Relaxed structures from a DFT study of the reaction H2* → 2 H* on Al/Ni-terminated NiAl(110) precovered with 8.5 Cl per nm²

They can include metastable forms and reference structures, such as a clean host or a free molecule. Learned potentials proposed many of the starting structures, and made any amorphous part.

A slab (Al32Cl8Ni32), relaxed in rev-vdW-DF2 with the first 32 atoms held:
72
Lattice="9.9787 0 0 -3.3262 9.408 0 0 0 22.5" pbc="T T F"
Ni 0 0 6
Al 2.495 0 6
Ni 4.989 0 6
Al 7.484 0 6
Al -0.832 2.352 6
Ni 1.663 2.352 6
Al 4.158 2.352 6
Ni 6.652 2.352 6
Ni -1.663 4.704 6
Al 0.832 4.704 6
Ni 3.326 4.704 6
Al 5.821 4.704 6
Al -2.495 7.056 6
Ni 0 7.056 6
Al 2.495 7.056 6
Ni 4.989 7.056 6
Al 0.832 1.176 8.037
Ni 3.326 1.176 8.037
Al 5.821 1.176 8.037
Ni 8.316 1.176 8.037
Ni 0 3.528 8.037
Al 2.495 3.528 8.037
Ni 4.989 3.528 8.037
Al 7.484 3.528 8.037
Al -0.832 5.88 8.037
Ni 1.663 5.88 8.037
Al 4.158 5.88 8.037
Ni 6.653 5.88 8.037
Ni -1.663 8.232 8.037
Al 0.832 8.232 8.037
Ni 3.326 8.232 8.037
Al 5.821 8.232 8.037
Al 2.494 0 10.006
Al 7.484 -0.001 10.006
Al -0.832 2.352 10.007
Al 4.157 2.352 10.006
Al 0.832 4.704 10.006
Al 5.821 4.704 10.007
Al -2.495 7.056 10.007
Al 2.494 7.056 10.006
Ni 4.979 0.008 10.136
Ni 6.663 2.345 10.136
Ni 1.652 2.359 10.136
Ni 3.337 4.697 10.136
Ni 8.305 4.711 10.137
Ni 0.01 7.048 10.136
Ni 4.979 7.063 10.137
Ni -3.316 9.4 10.136
Ni 3.369 1.145 11.898
Ni 8.272 1.206 11.898
Ni 0.044 3.498 11.899
Ni 4.946 3.557 11.898
Ni 6.696 5.848 11.898
Ni 1.619 5.91 11.898
Ni 3.369 8.201 11.898
Ni -1.706 8.263 11.898
Al 0.831 1.175 12.208
Al 5.821 1.175 12.208
Al 2.495 3.527 12.208
Al 7.484 3.527 12.21
Al -0.831 5.88 12.207
Al 4.157 5.879 12.208
Al 0.831 8.232 12.207
Al 5.821 8.231 12.209
Cl 9.171 0.561 13.997
Cl 2.461 1.776 13.997
Cl 5.843 2.911 13.997
Cl -0.865 4.126 13.997
Cl 2.519 5.266 13.997
Cl 5.789 6.48 13.997
Cl -0.809 7.613 13.996
Cl 2.46 8.832 13.997
